Relaxed structures: Co7Ge

One point defect at a time was put into Co7Ge: Co vacancy (site 1 of 5); Co-on-Ge antisite. The perfect cell has 32 atoms. Its lattice was held, and the atoms relaxed.

Co7Ge (Pmm2), spin-polarized, relaxed in r2SCAN:
{"group": "Pmm2", "cell": {"a": 4.071, "b": 4.977, "c": 4.35}, "sites": [["Co", "1a", 0, 0, 0.9973], ["Co", "1b", 0, 0.5, 0.0053], ["Co", "1c", 0.5, 0, 0.3306], ["Co", "2g", 0, 0.248, 0.5037], ["Co", "2h", 0.5, 0.2456, 0.8307], ["Ge", "1d", 0.5, 0.5, 0.3298]]}

Co7Ge (Pmm2), spin-polarized, relaxed in r2SCAN+rVV10:
{"group": "Pmm2", "cell": {"a": 4.057, "b": 4.962, "c": 4.333}, "sites": [["Co", "1a", 0, 0, 0.9975], ["Co", "1b", 0, 0.5, 0.0047], ["Co", "1c", 0.5, 0, 0.3308], ["Co", "2g", 0, 0.2481, 0.5034], ["Co", "2h", 0.5, 0.2458, 0.8309], ["Ge", "1d", 0.5, 0.5, 0.3302]]}

A neutral Co vacancy (site 1 of 5) in Co7Ge (Pmm2), 32-atom cell, spin-polarized, relaxed in r2SCAN:
{"group": "Imm2", "cell": {"a": 8.142, "b": 9.954, "c": 8.7}, "sites": [["Co", "2a", 0, 0, 0.499], ["Co", "2b", 0, 0.5, 0.4973], ["Co", "2b", 0, 0.5, 0.9991], ["Co", "4c", 0.2483, 0.5, 0.1649], ["Co", "4c", 0.2484, 0, 0.1634], ["Co", "4d", 0, 0.1222, 0.25], ["Co", "4d", 0, 0.1225, 0.7552], ["Co", "4d", 0, 0.2453, 0.0018], ["Co", "4d", 0, 0.2502, 0.5005], ["Co", "4d", 0, 0.3765, 0.2523], ["Co", "4d", 0, 0.3772, 0.7515], ["Co", "8e", 0.2475, 0.1204, 0.9169], ["Co", "8e", 0.2499, 0.123, 0.4153], ["Ge", "8e", 0.2497, 0.2495, 0.665]]}

A neutral Co vacancy (site 1 of 5) in Co7Ge (Pmm2), 32-atom cell, spin-polarized, relaxed in PBEsol:
{"group": "Imm2", "cell": {"a": 8.026, "b": 9.917, "c": 8.56}, "sites": [["Co", "2a", 0, 0, 0.0003], ["Co", "2a", 0, 0, 0.5], ["Co", "2b", 0, 0.5, 0.5005], ["Co", "4c", 0.2491, 0.5, 0.1633], ["Co", "4c", 0.2497, 0, 0.1661], ["Co", "4d", 0, 0.1227, 0.7498], ["Co", "4d", 0, 0.123, 0.2526], ["Co", "4d", 0, 0.2508, 0.4969], ["Co", "4d", 0, 0.2518, 0.9995], ["Co", "4d", 0, 0.3774, 0.248], ["Co", "4d", 0, 0.3781, 0.7554], ["Co", "8e", 0.2466, 0.3794, 0.9176], ["Co", "8e", 0.2497, 0.1225, 0.9162], ["Ge", "8e", 0.2492, 0.2504, 0.6661]]}

A neutral Co-on-Ge antisite in Co7Ge (Pmm2), 32-atom cell, spin-polarized, relaxed in r2SCAN:
{"group": "Imm2", "cell": {"a": 8.142, "b": 9.954, "c": 8.7}, "sites": [["Co", "2b", 0, 0.5, 0.9154], ["Co", "4c", 0.2433, 0.5, 0.7522], ["Co", "4c", 0.2488, 0.5, 0.2493], ["Co", "4d", 0, 0.1267, 0.1658], ["Co", "4d", 0, 0.1271, 0.6654], ["Co", "4d", 0, 0.2489, 0.4155], ["Co", "4d", 0, 0.2537, 0.9163], ["Co", "4d", 0, 0.3732, 0.6698], ["Co", "4d", 0, 0.3735, 0.1621], ["Co", "8e", 0.2448, 0.3734, 0.0012], ["Co", "8e", 0.2497, 0.2484, 0.2497], ["Co", "8e", 0.2499, 0.3744, 0.5013], ["Ge", "2a", 0, 0, 0.4156], ["Ge", "2a", 0, 0, 0.9148], ["Ge", "2b", 0, 0.5, 0.4158]]}

A neutral Co-on-Ge antisite in Co7Ge (Pmm2), 32-atom cell, spin-polarized, relaxed in PBEsol:
{"group": "Imm2", "cell": {"a": 8.026, "b": 9.917, "c": 8.56}, "sites": [["Co", "2b", 0, 0.5, 0.916], ["Co", "4c", 0.2453, 0.5, 0.7489], ["Co", "4c", 0.2495, 0.5, 0.2488], ["Co", "4d", 0, 0.127, 0.6666], ["Co", "4d", 0, 0.1274, 0.1672], ["Co", "4d", 0, 0.249, 0.416], ["Co", "4d", 0, 0.2539, 0.9162], ["Co", "4d", 0, 0.3737, 0.1636], ["Co", "4d", 0, 0.3742, 0.6695], ["Co", "8e", 0.2457, 0.3745, 0.0003], ["Co", "8e", 0.2498, 0.3732, 0.5007], ["Co", "8e", 0.2499, 0.2498, 0.25], ["Ge", "2a", 0, 0, 0.4162], ["Ge", "2a", 0, 0, 0.9172], ["Ge", "2b", 0, 0.5, 0.4166]]}

A neutral Co-on-Ge antisite in Co7Ge (Pmm2), 32-atom cell, spin-polarized, relaxed in r2SCAN+rVV10:
{"group": "Imm2", "cell": {"a": 8.114, "b": 9.924, "c": 8.666}, "sites": [["Co", "2b", 0, 0.5, 0.9155], ["Co", "4c", 0.2435, 0.5, 0.7519], ["Co", "4c", 0.249, 0.5, 0.2495], ["Co", "4d", 0, 0.1267, 0.1659], ["Co", "4d", 0, 0.1271, 0.6655], ["Co", "4d", 0, 0.249, 0.4155], ["Co", "4d", 0, 0.2537, 0.9163], ["Co", "4d", 0, 0.3733, 0.6697], ["Co", "4d", 0, 0.3736, 0.1623], ["Co", "8e", 0.245, 0.3735, 0.0012], ["Co", "8e", 0.2496, 0.2485, 0.2497], ["Co", "8e", 0.2499, 0.3744, 0.5012], ["Ge", "2a", 0, 0, 0.4156], ["Ge", "2a", 0, 0, 0.9149], ["Ge", "2b", 0, 0.5, 0.4159]]}
